Relaxed structures from a DFT study of SiHCl3 adsorbed on α-cristobalite SiO2(101) with 4.9 Si-CH3 per nm²

They can include metastable forms and reference structures, such as a clean host or a free molecule. Learned potentials proposed many of the starting structures, and made any amorphous part.

A slab (C8Cl3H33O56Si33), relaxed in r2SCAN+rVV10 with the first 40 atoms held:
133
Lattice="12.8567 0 0 -2.0524 12.6918 0 0 0 30" pbc="T T F"
H 7.08 2.814 5
H 3.353 5.987 5
H -0.375 9.16 5
H 8.755 12.333 5
H 1.73 0.184 5.474
H 10.859 3.357 5.474
H 7.132 6.53 5.474
H 3.405 9.703 5.474
O 5.86 1.102 6.332
O 2.133 4.275 6.332
O 11.262 7.448 6.332
O 7.535 10.621 6.332
Si 6.589 2.542 6.355
Si 2.862 5.715 6.355
Si -0.866 8.888 6.355
Si 8.264 12.061 6.355
Si 2.254 0.294 6.843
O 9.267 0.518 6.773
Si 11.383 3.467 6.843
O 5.539 3.691 6.773
Si 7.656 6.64 6.843
O 1.812 6.864 6.773
Si 3.929 9.813 6.843
O 10.941 10.037 6.773
O 0 2.816 6.898
O 9.129 5.989 6.898
O 5.402 9.162 6.898
O 1.675 12.335 6.898
Si 5.232 0.017 7.345
O 2.383 1.84 7.29
Si 1.505 3.19 7.345
O 11.512 5.013 7.29
Si 10.634 6.363 7.345
O 7.785 8.186 7.29
Si 6.907 9.536 7.345
O 4.058 11.358 7.29
O 7.806 2.577 7.414
O 4.078 5.75 7.414
O 0.351 8.923 7.414
O 9.48 12.096 7.414
Si 9.102 1.72 7.84
Si 5.375 4.893 7.841
Si 1.648 8.065 7.84
Si 10.778 11.24 7.842
O 10.408 2.671 7.866
O 6.68 5.845 7.865
O 2.953 9.018 7.865
O -0.774 12.192 7.865
O 5.28 0.634 8.842
O 1.54 3.805 8.843
O 10.683 6.979 8.84
O 6.95 10.152 8.841
O 8.883 1.117 9.317
O 5.163 4.292 9.321
O 1.436 7.462 9.319
O 10.572 10.648 9.327
Si 4.757 0.349 10.341
Si 1.03 3.518 10.347
Si 10.156 6.691 10.337
Si 6.425 9.867 10.34
O 0.305 2.076 10.37
O 9.414 5.26 10.354
O 5.681 8.436 10.358
O 1.96 11.608 10.35
O 11.015 0.586 10.785
Si 9.548 1.26 10.78
O 3.718 1.502 10.782
O 7.29 3.756 10.8
Si 5.826 4.434 10.785
O -0.019 4.661 10.8
O 3.561 6.925 10.805
Si 2.096 7.601 10.784
O 9.11 7.842 10.765
O -0.166 10.112 10.826
Si -1.636 10.777 10.798
O 5.388 11.022 10.779
O 9.703 2.808 11.222
O 5.976 5.983 11.229
O 2.246 9.151 11.226
Si 12.491 0.971 11.347
Si 8.776 4.139 11.337
Si 5.047 7.313 11.341
Si 1.331 10.489 11.34
O -1.502 12.32 11.276
O 5.971 0.378 11.414
O 2.254 3.564 11.405
O 11.371 6.728 11.407
O 7.644 9.9 11.406
O 8.592 0.501 11.833
O 4.869 3.673 11.837
O 1.134 6.842 11.832
O 10.26 9.999 11.836
Si 3.563 2.711 11.858
Si -0.173 5.881 11.864
Si 8.95 9.04 11.851
Si 5.237 12.227 11.86
C 12.344 1.584 13.08
H 11.725 2.483 13.085
C 8.685 4.71 13.09
C 4.953 7.89 13.091
C 1.269 11.08 13.086
H 7.836 5.384 13.213
H 4.124 8.592 13.2
H 0.514 11.863 13.175
H 9.581 5.242 13.409
H 5.862 8.394 13.421
H 2.217 11.498 13.426
H 0.444 1.831 13.541
C 3.383 2.094 13.582
C -0.345 5.296 13.601
H 7.971 7.652 13.636
C 8.762 8.399 13.566
C 5.085 11.605 13.586
H 11.839 0.842 13.704
H 2.565 1.382 13.686
H 11.666 4.623 13.743
H 4.302 10.856 13.698
H 8.537 3.858 13.758
H 4.768 7.046 13.76
H 0.997 10.261 13.757
H 4.301 1.591 13.894
H 0.561 4.766 13.904
H 9.693 7.93 13.892
H 6.031 11.148 13.889
H -1.797 11.298 13.947
H 3.202 2.921 14.272
H -0.473 6.148 14.272
H 8.528 9.204 14.265
H 4.876 12.425 14.276
Si -1.788 11.193 15.405
Cl -1.151 9.341 15.953
Cl 9.185 11.499 16.112
Cl -0.546 12.592 16.199

A slab (C8Cl3H33O56Si33), relaxed in r2SCAN+rVV10 with the first 40 atoms held:
133
Lattice="12.8567 0 0 -2.0524 12.6918 0 0 0 30" pbc="T T F"
H 7.08 2.814 5
H 3.353 5.987 5
H -0.375 9.16 5
H 8.755 12.333 5
H 1.73 0.184 5.474
H 10.859 3.357 5.474
H 7.132 6.53 5.474
H 3.405 9.703 5.474
O 5.86 1.102 6.332
O 2.133 4.275 6.332
O 11.262 7.448 6.332
O 7.535 10.621 6.332
Si 6.589 2.542 6.355
Si 2.862 5.715 6.355
Si -0.866 8.888 6.355
Si 8.264 12.061 6.355
Si 2.254 0.294 6.843
O 9.267 0.518 6.773
Si 11.383 3.467 6.843
O 5.539 3.691 6.773
Si 7.656 6.64 6.843
O 1.812 6.864 6.773
Si 3.929 9.813 6.843
O 10.941 10.037 6.773
O 0 2.816 6.898
O 9.129 5.989 6.898
O 5.402 9.162 6.898
O 1.675 12.335 6.898
Si 5.232 0.017 7.345
O 2.383 1.84 7.29
Si 1.505 3.19 7.345
O 11.512 5.013 7.29
Si 10.634 6.363 7.345
O 7.785 8.186 7.29
Si 6.907 9.536 7.345
O 4.058 11.358 7.29
O 7.806 2.577 7.414
O 4.078 5.75 7.414
O 0.351 8.923 7.414
O 9.48 12.096 7.414
Si 9.104 1.72 7.842
Si 5.375 4.893 7.84
Si 1.648 8.066 7.841
Si 10.778 11.239 7.84
O 10.409 2.673 7.866
O 6.681 5.845 7.865
O 2.954 9.018 7.865
O -0.774 12.191 7.865
O 5.276 0.632 8.841
O 1.553 3.807 8.842
O 10.669 6.978 8.843
O 6.956 10.151 8.841
O 8.898 1.128 9.327
O 5.157 4.29 9.317
O 1.436 7.465 9.32
O 10.565 10.635 9.319
Si 4.749 0.349 10.34
O 0.281 2.091 10.347
Si 1.028 3.522 10.341
Si 10.157 6.693 10.347
Si 6.427 9.866 10.338
O 9.428 5.253 10.371
O 5.684 8.436 10.356
O 1.951 11.611 10.359
O 11.015 0.593 10.829
Si 9.546 1.26 10.799
O 3.713 1.506 10.777
O 7.286 3.758 10.79
Si 5.819 4.434 10.781
O -0.011 4.677 10.781
O 3.562 6.929 10.802
Si 2.097 7.607 10.786
O 9.111 7.839 10.797
O -0.167 10.098 10.806
Si -1.632 10.776 10.784
O 5.383 11.02 10.763
O 5.975 5.983 11.221
O 2.248 9.157 11.228
O -1.481 12.326 11.223
Si 12.512 0.972 11.339
O 9.681 2.803 11.273
Si 8.763 4.144 11.349
Si 5.048 7.313 11.339
Si 1.319 10.487 11.342
O 5.967 0.382 11.407
O 2.24 3.55 11.415
O 11.381 6.736 11.406
O 7.642 9.902 11.408
O 8.582 0.485 11.837
O 4.861 3.679 11.834
O 1.139 6.848 11.837
O 10.261 10.02 11.833
Si 3.56 2.709 11.86
Si -0.166 5.885 11.858
Si 8.955 9.057 11.864
Si 5.222 12.215 11.851
C 12.455 1.563 13.085
C 8.62 4.752 13.084
H 7.991 5.644 13.096
C 4.956 7.881 13.092
C 1.226 11.062 13.092
H 11.699 2.345 13.176
H 4.107 8.557 13.215
H 0.395 11.762 13.203
H 0.547 1.983 13.421
H 5.853 8.412 13.413
H 2.134 11.568 13.421
H 9.578 5.01 13.538
C 3.41 2.084 13.585
C -0.345 5.267 13.582
C 8.783 8.468 13.6
H 4.243 10.825 13.635
C 5.035 11.571 13.564
H 2.629 1.333 13.696
H 8.131 4.002 13.71
H 11.696 4.554 13.688
H 7.94 7.792 13.738
H 12.187 0.744 13.758
H 4.806 7.029 13.758
H 1.043 10.218 13.76
H 4.357 1.63 13.888
H 0.575 4.767 13.894
H 9.69 7.94 13.903
H 5.966 11.101 13.889
H 9.394 1.77 13.959
H 3.199 2.904 14.276
H -0.526 6.095 14.272
H 8.651 9.319 14.272
H 4.803 12.376 14.265
Si 9.43 1.641 15.415
Cl 8.031 12.475 15.924
Cl 7.559 1.93 16.162
Cl 10.68 3.034 16.208

A slab (C8Cl3H33O56Si33), relaxed in r2SCAN+rVV10 with the first 40 atoms held:
133
Lattice="12.8567 0 0 -2.0524 12.6918 0 0 0 30" pbc="T T F"
H 7.08 2.814 5
H 3.353 5.987 5
H -0.375 9.16 5
H 8.755 12.333 5
H 1.73 0.184 5.474
H 10.859 3.357 5.474
H 7.132 6.53 5.474
H 3.405 9.703 5.474
O 5.86 1.102 6.332
O 2.133 4.275 6.332
O 11.262 7.448 6.332
O 7.535 10.621 6.332
Si 6.589 2.542 6.355
Si 2.862 5.715 6.355
Si -0.866 8.888 6.355
Si 8.264 12.061 6.355
Si 2.254 0.294 6.843
O 9.267 0.518 6.773
Si 11.383 3.467 6.843
O 5.539 3.691 6.773
Si 7.656 6.64 6.843
O 1.812 6.864 6.773
Si 3.929 9.813 6.843
O 10.941 10.037 6.773
O 0 2.816 6.898
O 9.129 5.989 6.898
O 5.402 9.162 6.898
O 1.675 12.335 6.898
Si 5.232 0.017 7.345
O 2.383 1.84 7.29
Si 1.505 3.19 7.345
O 11.512 5.013 7.29
Si 10.634 6.363 7.345
O 7.785 8.186 7.29
Si 6.907 9.536 7.345
O 4.058 11.358 7.29
O 7.806 2.577 7.414
O 4.078 5.75 7.414
O 0.351 8.923 7.414
O 9.48 12.096 7.414
Si 9.103 1.719 7.843
Si 5.375 4.893 7.841
Si 1.649 8.066 7.842
Si 10.777 11.239 7.841
O 10.408 2.673 7.865
O 6.681 5.845 7.865
O 2.954 9.019 7.865
O -0.774 12.19 7.865
O 5.268 0.632 8.841
O 1.551 3.823 8.834
O 10.678 6.969 8.844
O 6.955 10.147 8.844
O 8.898 1.119 9.325
O 5.162 4.295 9.322
O 1.437 7.473 9.325
O 10.56 10.644 9.322
Si 4.73 0.373 10.339
O 0.239 2.124 10.313
Si 1 3.548 10.325
Si 10.134 6.721 10.341
Si 6.409 9.891 10.341
O 9.36 5.306 10.393
O 5.649 8.469 10.375
O 1.924 11.639 10.38
O 9.119 7.914 10.732
O 5.382 11.069 10.741
Si 9.538 1.281 10.798
O 3.699 1.542 10.756
O 7.263 3.765 10.838
Si 5.802 4.452 10.794
O -0.031 4.712 10.757
O 3.541 6.949 10.84
Si 2.078 7.629 10.798
O -0.192 10.117 10.829
Si -1.65 10.809 10.791
O 11.001 0.6 10.856
O 9.689 2.836 11.218
O 5.962 6.006 11.221
O 2.226 9.181 11.234
O -1.483 12.365 11.205
Si 12.503 1.007 11.329
O 5.949 0.417 11.405
O 2.201 3.564 11.411
Si 8.751 4.158 11.363
O 11.343 6.75 11.418
Si 5.033 7.334 11.358
O 7.612 9.921 11.429
Si 1.295 10.509 11.359
O 8.564 0.533 11.848
O 4.819 3.714 11.839
O 1.103 6.878 11.841
Si 8.945 9.084 11.845
O 10.225 10.083 11.848
Si 5.209 12.254 11.84
Si 3.528 2.731 11.85
Si -0.194 5.903 11.853
C 12.496 1.624 13.069
C 8.673 4.685 13.129
C 4.966 7.893 13.114
C 1.197 11.077 13.112
H 4.18 8.64 13.234
H 0.332 11.733 13.234
H 11.567 2.158 13.277
H 0.467 2.307 13.267
H 7.828 5.359 13.28
H 2.079 11.632 13.432
H 9.576 5.2 13.459
H 5.903 8.336 13.454
C 8.8 8.378 13.539
C 5.015 11.581 13.54
C 3.358 2.087 13.566
C -0.367 5.266 13.572
H 8.022 7.617 13.599
H 4.122 10.964 13.639
H 2.554 1.357 13.659
H 11.709 4.511 13.66
H 12.579 0.795 13.774
H 8.524 3.812 13.771
H 4.731 7.05 13.768
H 9.748 7.911 13.816
H 1.066 10.224 13.782
H 5.87 10.949 13.787
H 4.29 1.605 13.872
H 0.574 4.815 13.895
H 8.27 11.718 13.924
H 3.16 2.903 14.265
H -0.598 6.082 14.26
H 8.576 9.142 14.285
H 4.96 12.382 14.281
Si 8.364 11.994 15.363
Cl 9.789 1.199 15.733
Cl 10.288 11.756 15.978
Cl 7.203 10.691 16.409

A slab (C8Cl3H33O56Si33), relaxed in r2SCAN+rVV10 with the first 40 atoms held:
133
Lattice="12.8567 0 0 -2.0524 12.6918 0 0 0 30" pbc="T T F"
H 7.08 2.814 5
H 3.353 5.987 5
H -0.375 9.16 5
H 8.755 12.333 5
H 1.73 0.184 5.474
H 10.859 3.357 5.474
H 7.132 6.53 5.474
H 3.405 9.703 5.474
O 5.86 1.102 6.332
O 2.133 4.275 6.332
O 11.262 7.448 6.332
O 7.535 10.621 6.332
Si 6.589 2.542 6.355
Si 2.862 5.715 6.355
Si -0.866 8.888 6.355
Si 8.264 12.061 6.355
Si 2.254 0.294 6.843
O 9.267 0.518 6.773
Si 11.383 3.467 6.843
O 5.539 3.691 6.773
Si 7.656 6.64 6.843
O 1.812 6.864 6.773
Si 3.929 9.813 6.843
O 10.941 10.037 6.773
O 0 2.816 6.898
O 9.129 5.989 6.898
O 5.402 9.162 6.898
O 1.675 12.335 6.898
Si 5.232 0.017 7.345
O 2.383 1.84 7.29
Si 1.505 3.19 7.345
O 11.512 5.013 7.29
Si 10.634 6.363 7.345
O 7.785 8.186 7.29
Si 6.907 9.536 7.345
O 4.058 11.358 7.29
O 7.806 2.577 7.414
O 4.078 5.75 7.414
O 0.351 8.923 7.414
O 9.48 12.096 7.414
Si 9.103 1.719 7.843
Si 5.375 4.893 7.841
Si 1.649 8.066 7.842
Si 10.777 11.239 7.841
O 10.408 2.673 7.865
O 6.681 5.846 7.865
O 2.954 9.018 7.865
O -0.774 12.191 7.865
O 5.269 0.632 8.841
O 1.552 3.823 8.834
O 10.676 6.97 8.844
O 6.954 10.148 8.843
O 8.9 1.12 9.325
O 5.164 4.295 9.322
O 1.437 7.473 9.325
O 10.56 10.643 9.322
Si 4.733 0.372 10.34
O 0.241 2.123 10.313
Si 1.002 3.547 10.325
Si 10.136 6.721 10.342
Si 6.411 9.891 10.341
O 9.363 5.306 10.394
O 5.652 8.468 10.376
O 1.928 11.638 10.38
O 9.121 7.911 10.739
O 5.383 11.068 10.744
Si 9.539 1.282 10.799
O 3.701 1.54 10.758
O 7.264 3.766 10.839
Si 5.804 4.452 10.794
O -0.029 4.711 10.758
O 3.543 6.949 10.836
Si 2.079 7.628 10.797
O -0.19 10.117 10.828
Si -1.648 10.809 10.79
O 11.002 0.601 10.857
O 9.69 2.836 11.22
O 5.963 6.005 11.221
O 2.228 9.18 11.234
O -1.482 12.364 11.205
Si 12.505 1.006 11.329
O 5.95 0.415 11.407
O 2.204 3.563 11.411
Si 8.753 4.158 11.364
O 11.347 6.751 11.417
Si 5.034 7.334 11.357
O 7.616 9.924 11.426
Si 1.298 10.508 11.358
O 8.566 0.533 11.848
O 4.821 3.714 11.839
O 1.106 6.876 11.842
Si 8.946 9.085 11.848
O 10.229 10.081 11.848
Si 5.211 12.254 11.842
Si 3.53 2.73 11.851
Si -0.192 5.903 11.853
C 12.502 1.62 13.07
C 8.675 4.687 13.13
C 4.964 7.893 13.113
C 1.199 11.076 13.112
H 4.174 8.636 13.233
H 0.344 11.746 13.23
H 11.568 2.143 13.286
H 0.464 2.315 13.264
H 7.824 5.354 13.282
H 2.089 11.616 13.437
H 9.574 5.212 13.456
H 5.899 8.342 13.453
C 8.793 8.391 13.546
C 5.023 11.583 13.544
C 3.361 2.089 13.568
C -0.368 5.264 13.57
H 8.024 7.621 13.603
H 4.143 10.948 13.641
H 2.552 1.365 13.665
H 11.708 4.508 13.654
H 12.602 0.792 13.773
H 8.536 3.815 13.774
H 4.734 7.049 13.767
H 9.743 7.939 13.84
H 1.051 10.224 13.78
H 5.891 10.97 13.796
H 4.29 1.6 13.872
H 0.572 4.814 13.896
H 8.335 11.762 13.979
H 3.171 2.907 14.267
H -0.604 6.078 14.259
H 8.55 9.161 14.28
H 4.949 12.385 14.281
Si 8.38 12.084 15.41
Cl 9.756 1.286 15.7
Cl 10.287 11.911 16.094
Cl 7.212 10.789 16.457
